Relaxed surfaces of TiGeBi (P4/nmm)

Miller indices refer to the conventional cell with roughly a = 3.8 Å, c = 8.6 Å. A slab's termination, or an adsorbate's site, needn't be the most stable one. Unless it was free, the lattice is the bulk crystal's, which may come from another functional.

A (001) slab (4 Bi, 4 Ge and 4 Ti atoms), relaxed in r2SCAN:
12
Lattice="3.7897 0 0 0 3.7897 0 0 0 29.4044" pbc="T T F"
Bi 2.842 2.842 7.389
Ti 0.947 0.947 8.478
Ge 2.842 0.947 10.51
Ge 0.947 2.842 10.51
Ti 2.842 2.842 12.471
Bi 0.947 0.947 13.66
Bi 2.842 2.842 15.744
Ti 0.947 0.947 16.934
Ge 2.842 0.947 18.894
Ge 0.947 2.842 18.894
Ti 2.842 2.842 20.926
Bi 0.947 0.947 22.015

A (001) slab with F added as an adsorbate (16 Bi, 1 F, 16 Ge and 16 Ti atoms), relaxed in r2SCAN with the first 24 atoms held:
49
Lattice="7.5793 0 0 0 7.5793 0 0 0 29.4044" pbc="T T F"
Bi 2.842 2.842 6.139
Bi 6.632 2.842 6.139
Bi 2.842 6.632 6.139
Bi 6.632 6.632 6.139
Ti 0.947 0.947 7.228
Ti 4.737 0.947 7.228
Ti 0.947 4.737 7.228
Ti 4.737 4.737 7.228
Ge 2.842 0.947 9.26
Ge 6.632 0.947 9.26
Ge 0.947 2.842 9.26
Ge 4.737 2.842 9.26
Ge 2.842 4.737 9.26
Ge 6.632 4.737 9.26
Ge 0.947 6.632 9.26
Ge 4.737 6.632 9.26
Ti 2.842 2.842 11.221
Ti 6.632 2.842 11.221
Ti 2.842 6.632 11.221
Ti 6.632 6.632 11.221
Bi 0.947 0.947 12.41
Bi 4.737 0.947 12.41
Bi 0.947 4.737 12.41
Bi 4.737 4.737 12.41
Bi 2.842 2.842 14.489
Bi 6.631 2.842 14.498
Bi 2.842 6.632 14.526
Bi 6.632 6.632 14.489
Ti 0.932 0.961 15.683
Ti 4.751 0.962 15.683
Ti 0.932 4.723 15.683
Ti 4.751 4.722 15.683
Ge 2.842 0.969 17.626
Ge 2.842 4.715 17.626
Ge 0.925 6.632 17.627
Ge 4.758 6.632 17.626
Ge 6.631 0.95 17.679
Ge 0.944 2.842 17.679
Ge 4.74 2.842 17.679
Ge 6.631 4.734 17.679
Ti 2.841 6.632 19.518
Ti 2.843 2.842 19.715
Ti 6.633 6.632 19.716
Ti 6.631 2.842 19.843
Bi 1.021 0.874 20.814
Bi 4.663 0.873 20.815
Bi 1.021 4.811 20.814
Bi 4.663 4.812 20.815
F 6.631 2.842 21.735
